Relaxed surfaces of MgZn3O4 (P63mc)

Miller indices refer to the conventional cell with roughly a = 6.5 Å, c = 5.2 Å. A slab's termination, or an adsorbate's site, needn't be the most stable one. Unless it was free, the lattice is the bulk crystal's, which may come from another functional.

A (10-10) slab (4 Mg, 16 O and 12 Zn atoms), relaxed in r2SCAN:
32
Lattice="5.1865 0 0 0 6.4861 0 0 0 23.6917" pbc="T T F"
O 0.618 1.613 7.201
O 0.618 4.873 7.201
Zn 2.432 1.628 7.489
Zn 2.432 4.858 7.489
Mg 5.184 0 8.017
Zn 0.025 3.243 7.983
O 3.233 0 8.117
O 3.231 3.243 8.145
O 0.628 0 9.931
O 0.649 3.243 9.966
Mg 2.616 3.243 10.045
Zn 2.594 0 10.054
Zn 0.033 1.615 10.87
O 3.234 1.62 10.93
Zn 0.033 4.871 10.87
O 3.234 4.866 10.93
O 0.641 1.62 12.762
Zn 2.626 1.615 12.822
O 0.641 4.866 12.762
Zn 2.626 4.871 12.822
Zn 0.001 0 13.638
Mg 0.022 3.243 13.647
O 3.242 3.243 13.726
O 3.221 0 13.761
O 0.638 3.243 15.547
O 0.64 0 15.575
Mg 2.591 0 15.675
Zn 2.618 3.243 15.709
Zn 5.025 1.628 16.203
Zn 5.025 4.858 16.203
O 3.211 1.613 16.491
O 3.211 4.873 16.491

A (11-20) slab (8 Mg, 32 O and 24 Zn atoms), relaxed in r2SCAN:
64
Lattice="5.1865 0 0 0 11.2342 0 0 0 27.3093" pbc="T T F"
O 3.231 4.665 7.155
O 0.638 6.57 7.155
Zn 5.06 4.886 7.363
Zn 2.467 6.348 7.363
Mg 2.602 3.628 8.664
O 0.639 3.708 8.728
O 3.232 7.526 8.728
Mg 0.009 7.606 8.664
O 3.229 1.829 8.854
O 0.636 9.405 8.854
Zn 5.058 1.984 9.088
Zn 2.465 9.25 9.088
O 3.207 4.653 10.31
O 0.614 6.581 10.31
Zn 2.607 0.928 10.413
Zn 0.007 4.718 10.382
Zn 2.6 6.516 10.382
Zn 0.014 10.306 10.413
O 0.633 0.946 10.5
O 3.227 10.288 10.5
O 0.622 3.737 11.971
Zn 2.612 3.733 11.951
Zn 0.018 7.501 11.951
O 3.215 7.497 11.971
Mg 0.013 1.871 12.12
O 3.226 1.859 12.09
O 0.633 9.375 12.09
Mg 2.606 9.363 12.12
Zn 0.017 4.692 13.593
O 3.221 4.672 13.581
Zn 2.61 6.543 13.593
O 0.627 6.562 13.581
O 0.627 0.945 13.728
Zn 2.61 0.926 13.716
Zn 0.017 10.309 13.716
O 3.221 10.29 13.728
Mg 2.606 3.746 15.189
O 0.633 3.758 15.219
Mg 0.013 7.488 15.189
O 3.226 7.476 15.219
O 3.215 1.88 15.338
O 0.622 9.354 15.338
Zn 0.018 1.884 15.358
Zn 2.612 9.351 15.358
O 3.227 4.671 16.809
O 0.633 6.563 16.809
Zn 2.6 0.899 16.927
Zn 0.014 4.689 16.896
Zn 2.607 6.545 16.896
Zn 0.007 10.335 16.927
O 0.614 0.964 17
O 3.207 10.27 17
Zn 2.465 3.633 18.221
Zn 5.058 7.601 18.221
O 0.636 3.788 18.455
O 3.229 7.446 18.455
O 3.232 1.909 18.582
Mg 0.009 1.989 18.645
Mg 2.602 9.245 18.645
O 0.639 9.326 18.582
Zn 2.467 0.731 19.946
Zn 5.06 10.503 19.946
O 0.638 0.952 20.154
O 3.231 10.282 20.154

A (21-30) slab (10 Mg, 40 O and 30 Zn atoms), relaxed in r2SCAN:
80
Lattice="5.1865 0 0 0 17.1605 0 0 0 26.3657" pbc="T T F"
O 0.637 17.151 7.148
Zn 2.464 16.969 7.397
O 3.23 15.276 7.491
Zn 5.058 15.53 7.644
O 0.633 3.055 8.296
O 3.233 1.198 8.542
Mg 0.007 1.264 8.461
Zn 2.453 2.946 8.561
Mg 2.603 14.541 9.168
O 0.639 14.633 9.206
O 0.628 6.123 9.404
Zn 0.032 4.325 9.581
O 3.228 12.789 9.625
O 3.235 4.262 9.72
Zn 2.447 6.006 9.652
Zn 5.056 12.978 9.815
O 0.619 0.578 10.268
Zn 2.603 0.522 10.36
O 0.628 9.196 10.386
Zn 2.452 9.116 10.64
O 3.208 15.837 10.611
Zn 0.006 15.918 10.649
Mg 0.008 7.403 10.679
O 3.238 7.36 10.759
Zn 2.619 12.221 11.341
O 0.646 12.244 11.396
Mg 2.621 3.633 11.517
O 0.646 3.667 11.461
Zn 0.033 1.813 11.693
O 3.227 1.783 11.734
Zn 0.024 10.398 11.736
O 3.239 10.402 11.805
O 0.626 15.278 12.407
Zn 2.623 15.269 12.421
O 0.622 6.8 12.509
Zn 2.596 6.747 12.594
Zn 0.035 4.95 12.827
Mg 0.017 13.447 12.798
O 3.235 13.435 12.805
O 3.229 4.916 12.87
O 0.636 1.213 13.496
Zn 2.629 1.179 13.538
Mg 2.61 9.842 13.568
O 0.642 9.854 13.56
Zn 0.003 16.542 13.772
Zn 0.03 8.021 13.945
O 3.215 16.49 13.857
O 3.219 8.011 13.959
O 0.633 4.346 14.632
O 0.645 12.887 14.561
Zn 2.617 12.891 14.63
Zn 2.626 4.315 14.673
Mg 0.027 2.495 14.849
O 3.239 2.461 14.904
O 3.239 11.046 14.969
Zn 0.025 11.068 15.025
O 0.645 15.929 15.606
Zn 2.599 7.371 15.717
Zn 5.045 14.174 15.726
Mg 2.601 15.886 15.687
O 0.615 7.452 15.754
Zn 0.01 5.607 16.005
O 3.222 14.093 15.98
O 3.212 5.551 16.098
O 0.642 1.867 16.645
Zn 2.463 10.311 16.551
Zn 5.04 0.123 16.714
O 0.635 10.5 16.74
Zn 2.626 1.804 16.784
O 3.221 0.006 16.961
Mg 0.01 8.749 17.198
O 3.232 8.657 17.16
Zn 5.046 3.183 17.805
O 0.64 4.93 17.824
Mg 2.6 4.865 17.905
O 3.226 3.074 18.069
Zn 2.464 7.759 18.722
O 0.636 8.013 18.874
Zn 5.057 6.321 18.968
O 3.231 6.139 19.217
